Relaxed point defects in Ba2MgMoO6 (Fm-3m)

Each is one defect in a periodic cell, named by the atoms that it adds and removes. Nearby atoms may have rearranged, and its site needn't be the most stable one. Unless it was free, the lattice is the bulk crystal's, which may come from another functional.

One O vacancy (Ba16Mg8Mo8O47, net moment 0.8 μB), relaxed in r2SCAN:
79
Lattice="8.0982 0 -8.0982 -8.0982 -8.0982 0 0 8.0982 -8.0982" pbc="T T T"
Ba 6.063 6.071 -14.169
O 0.059 0 -14.124
Ba 2.026 2.076 -14.12
O 4.056 4.048 -14.083
O -0.006 -1.937 -12.153
O -1.934 0 -12.156
Mo 0.009 0 -12.151
Mg 4.036 0 -12.15
O -0.006 1.937 -12.153
O 1.928 0 -12.136
O 4.056 2.114 -12.148
Mg 0.003 4.049 -12.147
O 2.112 4.049 -12.147
Mo 4.053 4.049 -12.147
O 5.992 4.049 -12.147
O 4.056 5.985 -12.146
Ba -1.992 -2.084 -10.182
O -0.006 0 -10.222
Ba -1.992 2.084 -10.182
O 4.056 4.05 -10.212
Ba 2.026 6.022 -10.174
Ba 2.025 -2.029 -10.128
Ba 2.025 2.029 -10.128
Ba 6.063 2.027 -10.125
O -0.006 -4.055 -10.035
O -4.192 0 -9.979
O 4.028 0 -10.027
O -0.006 4.055 -10.035
O 0.059 -6.026 -8.098
O -1.934 -4.058 -8.098
Mo 0.009 -4.053 -8.098
Mg 4.036 -4.052 -8.098
O 1.928 -4.038 -8.098
O -0.006 -2.123 -8.098
O -4.192 -1.881 -8.098
O 4.028 -1.929 -8.098
Mo -3.75 0 -8.098
O -1.977 0 -8.098
Mg 0.087 0 -8.098
O 2.098 0 -8.098
Mo 4.013 0 -8.098
O 5.94 0 -8.098
Mg 7.881 0 -8.098
O -4.192 1.881 -8.098
O 4.028 1.929 -8.098
O -0.006 2.123 -8.098
O 1.928 4.038 -8.098
O -1.934 4.058 -8.098
Mo 0.009 4.053 -8.098
Mg 4.036 4.052 -8.098
O 0.059 6.026 -8.098
O -0.006 -4.055 -6.161
O -4.192 0 -6.217
O 4.028 0 -6.169
O -0.006 4.055 -6.161
Ba -2.035 -6.071 -6.071
Ba 2.025 -2.029 -6.069
Ba 2.025 2.029 -6.069
O -4.042 -4.048 -5.985
Ba -6.073 -2.076 -6.022
Ba -1.992 -2.084 -6.014
O -0.006 0 -5.975
Ba -1.992 2.084 -6.014
O -4.042 -2.114 -4.05
O 1.928 0 -4.06
O -4.042 -5.985 -4.048
Mg -8.095 -4.049 -4.049
O -5.986 -4.049 -4.049
Mo -4.045 -4.049 -4.049
O -2.106 -4.049 -4.049
O -0.006 -1.937 -4.043
O -1.934 0 -4.04
Mo 0.009 0 -4.045
Mg 4.036 0 -4.046
O -0.006 1.937 -4.043
Ba -6.073 -6.022 -2.076
O -4.042 -4.05 -2.114
O 0.059 0 -2.072
Ba -2.035 -2.027 -2.027
